Relaxed surfaces of CdSnP2 (I-42d)

Miller indices refer to the conventional cell with roughly a = 5.9 Å, c = 11.5 Å. A slab's termination, or an adsorbate's site, needn't be the most stable one. Unless it was free, the lattice is the bulk crystal's, which may come from another functional.

A (001) slab with CO added as an adsorbate (1 C, 8 Cd, 1 O, 16 P and 8 Sn atoms), relaxed in r2SCAN+rVV10 with the first 22 atoms held:
34
Lattice="5.9096 0 0 0 11.8193 0 0 0 25.9325" pbc="T T F"
P 3.796 2.237 5.884
P 2.114 3.673 5.884
Sn 0 8.864 7.146
Sn 0 2.955 7.31
Cd 3.325 0.479 7.616
Cd 2.584 5.431 7.616
P 1.385 7.385 8.717
P 4.525 10.344 8.717
P 1.334 1.432 8.881
P 4.575 4.477 8.881
Cd 2.955 8.864 10.137
Cd 2.955 2.955 10.242
Sn 0.003 5.985 10.327
Sn 5.907 11.743 10.327
P 4.432 1.41 11.716
P 1.477 4.5 11.716
P 4.432 7.472 11.716
P 1.477 10.257 11.716
Sn 2.952 5.985 13.106
Sn 2.957 11.743 13.106
Cd 0 2.955 13.19
Cd 0 8.864 13.295
P 1.637 1.454 14.548
P 4.304 4.494 14.559
P 1.557 7.384 14.701
P 4.375 10.365 14.716
Cd 5.555 0.515 15.818
Cd 0.386 5.433 15.843
Sn 2.963 2.97 16.131
Sn 3.526 8.337 16.086
C 2.032 9.891 17.132
P 5.068 2.251 17.568
P 0.848 3.674 17.574
O 1.625 10.719 17.787

A (001) slab with CO added as an adsorbate (1 C, 8 Cd, 1 O, 16 P and 8 Sn atoms), relaxed in r2SCAN+rVV10 with the first 22 atoms held:
34
Lattice="5.9096 0 0 0 11.8193 0 0 0 25.9325" pbc="T T F"
P 3.796 2.237 5.884
P 2.114 3.673 5.884
Sn 0 8.864 7.146
Sn 0 2.955 7.31
Cd 3.325 0.479 7.616
Cd 2.584 5.431 7.616
P 1.385 7.385 8.717
P 4.525 10.344 8.717
P 1.334 1.432 8.881
P 4.575 4.477 8.881
Cd 2.955 8.864 10.137
Cd 2.955 2.955 10.242
Sn 0.003 5.985 10.327
Sn 5.907 11.743 10.327
P 4.432 1.41 11.716
P 1.477 4.5 11.716
P 4.432 7.472 11.716
P 1.477 10.257 11.716
Sn 2.952 5.985 13.106
Sn 2.957 11.743 13.106
Cd 0 2.955 13.19
Cd 0 8.864 13.295
P 4.347 4.446 14.488
P 1.503 1.39 14.586
P 4.323 10.355 14.732
P 1.553 7.309 14.788
Cd 5.311 0.663 15.852
Sn 2.597 3.284 15.892
Cd 0.439 5.197 15.892
Sn 2.218 9.464 15.959
P 4.078 2.071 17.595
P 5.492 3.72 18.158
C 4.247 4.675 18.767
O 3.432 5.385 19.176

A (001) slab (8 Cd, 16 P and 8 Sn atoms), relaxed in r2SCAN+rVV10 with the first 22 atoms held:
32
Lattice="5.9096 0 0 0 11.8193 0 0 0 25.9325" pbc="T T F"
P 3.796 2.237 5.884
P 2.114 3.673 5.884
Sn 0 8.864 7.146
Sn 0 2.955 7.31
Cd 3.325 0.479 7.616
Cd 2.584 5.431 7.616
P 1.385 7.385 8.717
P 4.525 10.344 8.717
P 1.334 1.432 8.881
P 4.575 4.477 8.881
Cd 2.955 8.864 10.137
Cd 2.955 2.955 10.242
Sn 0.003 5.985 10.327
Sn 5.907 11.743 10.327
P 4.432 1.41 11.716
P 1.477 4.5 11.716
P 4.432 7.472 11.716
P 1.477 10.257 11.716
Sn 2.952 5.985 13.106
Sn 2.957 11.743 13.106
Cd 0 2.955 13.19
Cd 0 8.864 13.295
P 1.661 1.476 14.536
P 4.328 4.51 14.557
P 1.602 7.419 14.71
P 4.34 10.375 14.755
Cd 5.624 0.481 15.812
Cd 0.412 5.469 15.832
Sn 3.715 8.224 15.959
Sn 3 2.972 16.125
P 5.114 2.243 17.542
P 0.873 3.683 17.543
